Relaxed crystal structures

Ag3P11 (Cm), relaxed in PBE:
{"group": "Cm", "cell": {"a": 13.098, "b": 7.651, "c": 6.668, "beta": 118.82}, "sites": [["Ag", "2a", 0, 0, 0], ["Ag", "2a", 0.2934, 0, 0.0281], ["Ag", "2a", 0.5905, 0, 0.8001], ["P", "2a", 0.0844, 0, 0.7274], ["P", "2a", 0.4929, 0, 0.0503], ["P", "2a", 0.8122, 0, 0.0409], ["P", "4b", 0.0225, 0.2446, 0.5294], ["P", "4b", 0.0813, 0.2708, 0.2624], ["P", "4b", 0.264, 0.3516, 0.4998], ["P", "4b", 0.3345, 0.2773, 0.2682]]}

ZnSnP2 (I-42d), relaxed in PBE:
{"group": "I-42d", "cell": {"a": 5.702, "c": 11.435}, "sites": [["Zn", "4a", 0, 0, 0], ["Sn", "4b", 0, 0, 0.5], ["P", "8d", 0.2278, 0.25, 0.125]]}
